Relaxed structures: Fm-3m Au(111) on F-43m TbNiSb(110)

15 cells of Au(111) on 4 of TbNiSb(110), with [10-1] along [1-10]; the film is strained by +2.4% and +0.3% in the plane and −1.9% along its normal. The learned potential PET-MAD placed the film on the substrate, for up to three pairs of terminations. DFT then relaxed up to 6 Å on each side of the interface, with the rest of the substrate held and the rest of the film rigid, and the same atoms of each slab alone.

The interface (Au75Ni40Sb40Tb40), relaxed in r2SCAN+rVV10:
195
Lattice="-8.932 0 0 -4.466 -12.6318 0 0 0 46.08" pbc="T T F"
Sb -11.165 -12.567 7.054
Sb -6.699 -12.567 7.054
Tb -11.168 -9.43 7.115
Tb -6.702 -9.43 7.115
Sb -6.699 -6.251 7.054
Sb -2.233 -6.251 7.054
Tb -6.702 -3.114 7.115
Tb -2.236 -3.114 7.115
Ni -8.935 -11.119 7.306
Ni -4.47 -11.119 7.306
Ni -8.936 -4.803 7.306
Ni -4.47 -4.803 7.306
Sb -8.934 -9.462 9.339
Sb -4.468 -9.462 9.339
Sb -8.934 -3.146 9.339
Sb -4.468 -3.146 9.339
Ni -11.165 -7.918 9.356
Ni -6.699 -7.918 9.356
Tb -8.931 -6.322 9.363
Tb -4.465 -6.322 9.363
Ni -6.699 -1.602 9.356
Ni -2.233 -1.602 9.356
Tb -8.931 -0.006 9.363
Tb -4.466 -0.006 9.363
Ni -8.932 -11.053 11.588
Ni -4.466 -11.053 11.588
Tb -11.165 -9.474 11.588
Tb -6.699 -9.474 11.588
Sb -6.699 -6.316 11.588
Sb -2.233 -6.316 11.588
Ni -8.932 -4.737 11.588
Ni -4.466 -4.737 11.588
Tb -6.699 -3.158 11.588
Tb -2.233 -3.158 11.588
Sb -6.699 0 11.588
Sb -2.233 0 11.588
Sb -8.932 -9.474 13.821
Sb -4.466 -9.474 13.821
Ni -11.165 -7.895 13.821
Ni -6.699 -7.895 13.821
Tb -8.932 -6.316 13.821
Tb -4.466 -6.316 13.821
Sb -8.932 -3.158 13.821
Sb -4.466 -3.158 13.821
Ni -6.699 -1.579 13.821
Ni -2.233 -1.579 13.821
Tb -4.466 0 13.821
Tb 0 0 13.821
Ni -8.932 -11.053 16.054
Ni -4.466 -11.053 16.054
Tb -11.165 -9.474 16.054
Tb -6.699 -9.474 16.054
Sb -6.699 -6.316 16.054
Sb -2.233 -6.316 16.054
Ni -8.932 -4.737 16.054
Ni -4.466 -4.737 16.054
Tb -6.699 -3.158 16.054
Tb -2.233 -3.158 16.054
Sb -6.699 0 16.054
Sb -2.233 0 16.054
Sb -8.932 -9.474 18.287
Sb -4.466 -9.474 18.287
Ni -11.165 -7.895 18.287
Ni -6.699 -7.895 18.287
Tb -8.932 -6.316 18.287
Tb -4.466 -6.316 18.287
Sb -8.932 -3.158 18.287
Sb -4.466 -3.158 18.287
Ni -6.699 -1.579 18.287
Ni -2.233 -1.579 18.287
Tb -4.466 0 18.287
Tb 0 0 18.287
Ni -8.932 -11.053 20.52
Ni -4.466 -11.053 20.52
Tb -11.165 -9.474 20.52
Tb -6.699 -9.474 20.52
Sb -6.699 -6.316 20.52
Sb -2.233 -6.316 20.52
Ni -8.932 -4.737 20.52
Ni -4.466 -4.737 20.52
Tb -6.699 -3.158 20.52
Tb -2.233 -3.158 20.52
Sb -6.699 0 20.52
Sb -2.233 0 20.52
Sb -8.932 -9.468 22.725
Sb -4.463 -9.473 22.728
Ni -11.167 -7.883 22.73
Ni -6.696 -7.881 22.726
Tb -4.463 -6.311 22.746
Sb -8.937 -3.146 22.743
Ni -6.701 -1.567 22.747
Tb -8.935 -6.31 22.756
Sb -4.464 -3.15 22.75
Ni -2.23 -1.571 22.755
Tb -4.465 0 22.769
Tb 0.001 0.001 22.771
Tb -11.168 -9.472 24.924
Tb -6.688 -9.483 24.914
Ni -8.933 -4.725 24.942
Sb -11.179 -12.616 25.033
Sb -6.681 -12.625 25.038
Ni -4.461 -11.075 25.025
Ni -8.93 -11.03 24.966
Sb -6.681 -6.301 24.975
Sb -2.252 -6.293 24.997
Ni -4.47 -4.739 24.961
Tb -6.709 -3.14 24.969
Tb -2.232 -3.143 24.992
Sb -8.924 -9.303 27.038
Sb -4.459 -9.34 27.068
Ni -11.155 -7.876 27.102
Ni -6.695 -7.905 27.073
Sb -4.493 -3.05 27.126
Tb -8.913 -6.228 27.204
Sb -8.922 -3.048 27.181
Ni -2.277 -1.553 27.211
Ni -6.672 -1.54 27.181
Tb -8.923 -12.489 27.27
Tb -4.491 -6.198 27.295
Tb -4.461 -12.581 27.416
Au -11.491 -9.494 29.127
Au -6.273 -9.435 29.186
Au -10.862 -12.352 29.404
Au -6.904 -12.328 29.398
Au -8.881 -10.311 29.528
Au -7.11 -6.805 29.475
Au -5.688 -4.416 29.497
Au -10.383 -6.998 29.578
Au -2.949 -4.665 29.582
Au -8.858 -4.615 29.637
Au -7.437 -2.188 29.621
Au -1.46 -2.229 29.611
Au -4.363 -1.791 29.64
Au -4.416 -11.3 29.937
Au -4.319 -7.327 29.909
Au -10.304 -8.893 31.819
Au -7.366 -8.872 31.793
Au -8.799 -6.401 31.924
Au -8.856 -1.22 31.936
Au -8.851 -11.467 31.972
Au -11.678 -11.399 32.038
Au -6.034 -11.398 32.049
Au -4.379 -9.015 32.045
Au -2.843 -6.358 32.046
Au -5.857 -6.333 32.011
Au -7.338 -3.821 31.968
Au -4.363 -3.822 31.974
Au -1.379 -3.826 31.995
Au -5.88 -1.323 31.958
Au -2.879 -1.329 31.97
Au -10.326 -10.606 34.303
Au -7.348 -10.606 34.303
Au -4.371 -10.606 34.303
Au -8.837 -8.079 34.303
Au -5.86 -8.079 34.303
Au -2.882 -8.079 34.303
Au -10.326 -5.553 34.303
Au -7.348 -5.553 34.303
Au -4.371 -5.553 34.303
Au -8.837 -3.027 34.303
Au -5.86 -3.027 34.303
Au -2.882 -3.027 34.303
Au -7.348 -0.5 34.303
Au -4.371 -0.5 34.303
Au -1.394 -0.5 34.303
Au -10.324 -12.3 36.624
Au -7.347 -12.3 36.624
Au -4.37 -12.3 36.624
Au -11.813 -9.773 36.624
Au -8.836 -9.773 36.624
Au -5.858 -9.773 36.624
Au -10.324 -7.247 36.624
Au -7.347 -7.247 36.624
Au -4.37 -7.247 36.624
Au -8.836 -4.721 36.624
Au -5.858 -4.721 36.624
Au -2.881 -4.721 36.624
Au -7.347 -2.194 36.624
Au -4.37 -2.194 36.624
Au -1.392 -2.194 36.624
Au -11.811 -11.46 38.999
Au -8.834 -11.46 38.999
Au -5.856 -11.46 38.999
Au -10.322 -8.934 38.999
Au -7.345 -8.934 38.999
Au -4.368 -8.934 38.999
Au -8.834 -6.407 38.999
Au -5.856 -6.407 38.999
Au -2.879 -6.407 38.999
Au -7.345 -3.881 38.999
Au -4.368 -3.881 38.999
Au -1.39 -3.881 38.999
Au -8.834 -1.354 38.999
Au -5.856 -1.354 38.999
Au -2.879 -1.354 38.999

The strained slab of Fm-3m Au(111) alone (Au75), relaxed in r2SCAN+rVV10:
75
Lattice="-8.932 0 0 -4.466 -12.6318 0 0 0 22.4" pbc="T T F"
Au -10.309 -12.206 6.548
Au -7.331 -12.207 6.549
Au -4.355 -12.206 6.548
Au -11.798 -9.68 6.548
Au -8.82 -9.68 6.548
Au -5.843 -9.68 6.548
Au -10.31 -7.154 6.548
Au -7.333 -7.154 6.548
Au -4.356 -7.154 6.548
Au -8.822 -4.628 6.548
Au -5.845 -4.627 6.549
Au -2.867 -4.628 6.548
Au -7.333 -2.101 6.549
Au -4.355 -2.101 6.548
Au -1.378 -2.102 6.548
Au -11.805 -11.38 8.887
Au -8.827 -11.38 8.887
Au -5.851 -11.38 8.887
Au -10.316 -8.854 8.887
Au -7.338 -8.854 8.887
Au -4.361 -8.854 8.887
Au -8.828 -6.328 8.887
Au -5.85 -6.328 8.887
Au -2.873 -6.328 8.887
Au -7.339 -3.801 8.887
Au -4.362 -3.801 8.887
Au -1.384 -3.801 8.887
Au -8.828 -1.275 8.887
Au -5.85 -1.274 8.887
Au -2.873 -1.275 8.887
Au -10.319 -10.553 11.201
Au -7.342 -10.553 11.201
Au -4.364 -10.553 11.201
Au -8.831 -8.027 11.201
Au -5.853 -8.027 11.201
Au -2.876 -8.027 11.201
Au -10.319 -5.501 11.201
Au -7.342 -5.501 11.201
Au -4.364 -5.501 11.201
Au -8.831 -2.974 11.201
Au -5.853 -2.974 11.201
Au -2.876 -2.974 11.201
Au -7.342 -0.448 11.201
Au -4.364 -0.448 11.201
Au -1.387 -0.448 11.201
Au -10.318 -12.247 13.522
Au -7.341 -12.247 13.522
Au -4.363 -12.247 13.522
Au -11.807 -9.721 13.522
Au -8.829 -9.721 13.522
Au -5.852 -9.721 13.522
Au -10.318 -7.194 13.522
Au -7.341 -7.194 13.522
Au -4.363 -7.194 13.522
Au -8.829 -4.668 13.522
Au -5.852 -4.668 13.522
Au -2.875 -4.668 13.522
Au -7.341 -2.142 13.522
Au -4.363 -2.142 13.522
Au -1.386 -2.142 13.522
Au -11.805 -11.408 15.896
Au -8.827 -11.408 15.896
Au -5.85 -11.408 15.896
Au -10.316 -8.881 15.896
Au -7.339 -8.881 15.896
Au -4.361 -8.881 15.896
Au -8.827 -6.355 15.896
Au -5.85 -6.355 15.896
Au -2.873 -6.355 15.896
Au -7.339 -3.828 15.896
Au -4.361 -3.828 15.896
Au -1.384 -3.828 15.896
Au -8.827 -1.302 15.896
Au -5.85 -1.302 15.896
Au -2.873 -1.302 15.896
